Relaxed surfaces of PBeLi (P63mc)

Miller indices refer to the conventional cell with roughly a = 3.8 Å, c = 12.2 Å. A slab's termination, or an adsorbate's site, needn't be the most stable one. Unless it was free, the lattice is the bulk crystal's, which may come from another functional.

A (0001) slab (4 Be, 4 Li and 4 P atoms), relaxed in r2SCAN+rVV10 with the first 5 atoms held:
12
Lattice="3.7396 0 0 -1.8698 3.2386 0 0 0 24.8642" pbc="T T F"
P 1.87 1.08 10.926
Be 0 0 11.665
Li 1.87 1.08 13.199
P 0 0 14.104
Be 0 2.159 14.794
Li 0 2.159 6.801
P 0 0 7.931
Be 1.87 1.08 8.527
Li 0 2.159 9.767
Li 1.87 1.08 15.968
P 0 2.159 17.253
Be 0 0 17.469

A (10-10) slab (16 Be, 16 Li and 16 P atoms), relaxed in r2SCAN+rVV10:
48
Lattice="3.7396 0 0 0 12.3383 0 0 0 28.094" pbc="T T F"
Li 1.87 8.123 7.178
Li 0 11.497 7.77
P 0 9.076 8.237
Be 0 6.99 8.515
P 1.87 6.032 9.004
P 1.87 12.204 9.102
Be 1.87 9.941 9.234
Be 1.87 3.857 9.478
Be 0 0.639 9.934
P 0 2.952 10.071
Li 0 5.278 10.274
Li 0 8.287 10.509
Li 1.87 1.76 11.219
Li 1.87 11.448 11.3
Be 1.87 6.914 11.408
P 1.87 9.167 11.48
Be 0 3.692 12.335
P 0 6.179 12.394
Be 0 9.945 12.54
P 0 12.299 12.452
P 1.87 2.972 13.377
Be 1.87 0.651 13.47
Li 1.87 5.255 13.469
Li 1.87 8.093 13.637
Li 0 1.924 14.457
Be 0 6.82 14.624
Li 0 11.424 14.625
P 0 9.142 14.717
Be 1.87 3.776 15.554
P 1.87 6.13 15.642
P 1.87 0.01 15.7
Be 1.87 9.862 15.759
P 0 2.998 16.614
Be 0 0.745 16.686
Li 0 5.279 16.794
Li 0 7.93 16.875
Li 1.87 2.117 17.585
Li 1.87 11.447 17.82
P 1.87 9.121 18.023
Be 1.87 6.808 18.16
Be 0 10.026 18.616
Be 0 3.771 18.86
P 0 6.035 18.992
P 0 12.201 19.09
Be 1.87 0.821 19.579
P 1.87 2.907 19.857
Li 1.87 5.328 20.324
Li 0 1.954 20.916

A (0001) slab (4 Be, 4 Li and 4 P atoms), relaxed in r2SCAN+rVV10 with the first 6 atoms held:
12
Lattice="3.7396 0 0 -1.8698 3.2386 0 0 0 25.15" pbc="T T F"
Li 1.87 1.08 10.356
P 0 0 11.261
Be 0 2.159 11.951
Li 1.87 1.08 13.199
P 0 2.159 14.252
Be 0 0 14.991
Li 0 2.159 6.994
P 1.87 1.08 8.037
Be 0 0 8.639
Li 0 2.159 16.55
P 0 0 17.652
Be 1.87 1.08 17.883

A (11-20) slab (24 Be, 24 Li and 24 P atoms), relaxed in r2SCAN+rVV10:
72
Lattice="6.4772 0 0 0 12.3383 0 0 0 23.409" pbc="T T F"
Li 2.301 5.159 6.565
Li 4.177 11.328 6.565
Li 4.438 1.928 6.86
Li 2.039 8.097 6.86
P 0.079 6.07 7.019
P 6.398 12.239 7.019
P 2.104 2.869 7.069
P 4.373 9.039 7.069
Be 1.835 0.802 7.286
Be 4.642 6.971 7.286
Be 0.288 3.937 7.463
Be 6.189 10.106 7.463
Be 5.376 0.646 8.835
Be 3.218 3.717 8.839
P 3.229 6.113 8.768
Be 1.101 6.815 8.835
Be 3.259 9.886 8.839
P 3.248 12.282 8.768
P 5.365 2.991 8.857
Li 5.388 5.284 8.95
P 1.112 9.16 8.857
Li 1.089 11.453 8.95
Li 0.983 1.993 9.072
Li 5.494 8.162 9.072
Li 4.344 1.92 10.744
Li 2.193 5.272 10.704
Li 2.134 8.089 10.744
Li 4.285 11.441 10.704
Be 2.152 0.683 10.759
P 2.179 2.991 10.795
Be 0.012 3.755 10.796
P 0.016 6.166 10.801
Be 4.325 6.852 10.759
P 4.299 9.16 10.795
Be 6.465 9.924 10.796
P 6.461 12.335 10.801
P 5.417 2.991 12.614
Be 3.251 3.755 12.613
P 3.255 6.166 12.608
P 1.06 9.16 12.614
Be 3.227 9.924 12.613
P 3.222 12.335 12.608
Be 5.391 0.683 12.651
Li 1.105 1.92 12.665
Li 5.431 5.272 12.705
Be 1.086 6.852 12.651
Li 5.372 8.089 12.665
Li 1.046 11.441 12.705
Li 4.222 1.993 14.337
Li 2.256 8.162 14.337
Li 2.149 5.284 14.459
Li 4.328 11.453 14.459
Be 2.137 0.646 14.574
P 2.127 2.991 14.552
Be 6.457 3.717 14.571
P 6.468 6.113 14.641
Be 4.34 6.815 14.574
P 4.35 9.16 14.552
Be 0.02 9.886 14.571
P 0.009 12.282 14.641
Be 3.526 3.937 15.946
Be 2.951 10.106 15.946
Be 5.074 0.802 16.123
Be 1.403 6.971 16.123
P 5.343 2.869 16.34
P 1.135 9.039 16.34
P 3.318 6.07 16.39
P 3.159 12.239 16.39
Li 1.199 1.928 16.549
Li 5.278 8.097 16.549
Li 5.539 5.159 16.844
Li 0.938 11.328 16.844

A (21-30) slab (36 Be, 36 Li and 36 P atoms), relaxed in r2SCAN+rVV10:
108
Lattice="9.8941 0 0 0 12.3383 0 0 0 25.4847" pbc="T T F"
Li 4.129 11.335 6.869
Li 2.184 8.066 7.133
P 4.271 9.033 7.51
P 6.291 12.128 7.741
Be 4.463 6.95 7.771
Li 8.611 5.134 7.853
P 6.393 6.102 7.852
Li 8.244 8.068 8.021
Be 6.421 3.923 8.079
Be 5.971 10.08 8.235
Li 0.516 11.325 8.2
P 8.276 2.857 8.285
Li 0.68 1.92 8.432
Be 4.59 0.829 8.533
Be 7.999 0.803 8.456
P 4.635 2.95 8.73
P 0.651 9.031 8.678
P 2.667 12.212 8.805
Be 2.769 9.91 8.94
P 2.779 6.092 8.954
Be 0.805 6.979 9.004
Be 2.86 3.921 9.254
Li 4.955 5.182 9.547
Li 4.952 8.176 9.693
Be 7.061 6.806 9.833
P 7.074 9.15 9.896
Li 6.941 11.481 9.932
Li 6.499 1.998 9.968
P 9.163 6.081 10.134
P 9.176 12.271 10.143
Be 9.132 3.698 10.162
Be 9.139 9.912 10.217
Be 1.434 0.65 10.488
P 1.43 2.953 10.55
Li 1.371 5.261 10.741
Li 3.754 1.911 10.845
Li 1.453 8.287 10.83
Li 3.58 11.487 10.88
Be 3.514 6.874 11.219
P 3.542 9.176 11.238
P 5.632 6.147 11.595
Be 5.643 9.958 11.607
P 5.647 12.333 11.641
Be 7.734 0.674 11.848
Li 7.836 5.275 11.822
P 7.749 2.98 11.874
Be 5.776 3.91 11.902
Li 7.744 8.012 11.921
Li 0.013 1.923 12.191
Li 0.054 11.459 12.19
Be 0.016 6.857 12.362
P 9.88 9.157 12.39
Be 2.116 3.765 12.694
P 2.149 12.314 12.694
P 2.091 6.145 12.791
Be 2.124 9.934 12.791
Be 4.225 0.688 13.122
P 4.254 2.988 13.095
Li 4.187 5.29 13.295
Li 4.227 8.092 13.294
Li 6.39 1.843 13.563
Be 6.401 6.843 13.637
P 6.386 9.149 13.611
Be 8.358 10.079 13.583
Li 6.298 11.444 13.663
P 8.488 6.164 13.844
Be 8.491 3.789 13.878
P 8.502 12.316 13.89
P 0.699 3.007 14.247
Be 0.727 0.704 14.265
Li 0.66 5.317 14.605
Li 0.487 8.08 14.639
Li 2.787 2.118 14.654
Li 2.869 11.43 14.744
P 2.811 9.122 14.935
Be 2.806 6.819 14.997
Be 4.995 3.743 15.267
P 4.958 6.102 15.342
Be 5.002 9.867 15.323
P 4.971 12.251 15.351
Li 7.635 8.167 15.517
P 7.06 2.98 15.588
Li 7.193 5.312 15.553
Be 7.073 0.637 15.652
Li 9.182 2.007 15.791
Li 9.18 11.351 15.938
Be 1.38 10.091 16.231
Be 3.435 0.809 16.481
Be 1.471 3.741 16.544
P 1.462 12.261 16.53
P 1.573 6.043 16.68
P 3.589 2.862 16.807
P 9.5 9.12 16.755
Be 6.136 6.972 17.029
Be 9.545 6.998 16.951
Li 3.56 8.089 17.053
Be 8.163 3.911 17.249
P 5.859 9.027 17.2
Li 3.724 5.155 17.285
Be 7.713 10.092 17.406
Li 5.89 1.899 17.464
Li 5.524 11.303 17.632
P 7.741 12.271 17.633
Be 9.672 0.781 17.713
P 7.843 5.959 17.744
P 9.863 2.864 17.975
Li 2.056 1.897 18.352
Li 0.111 5.166 18.616
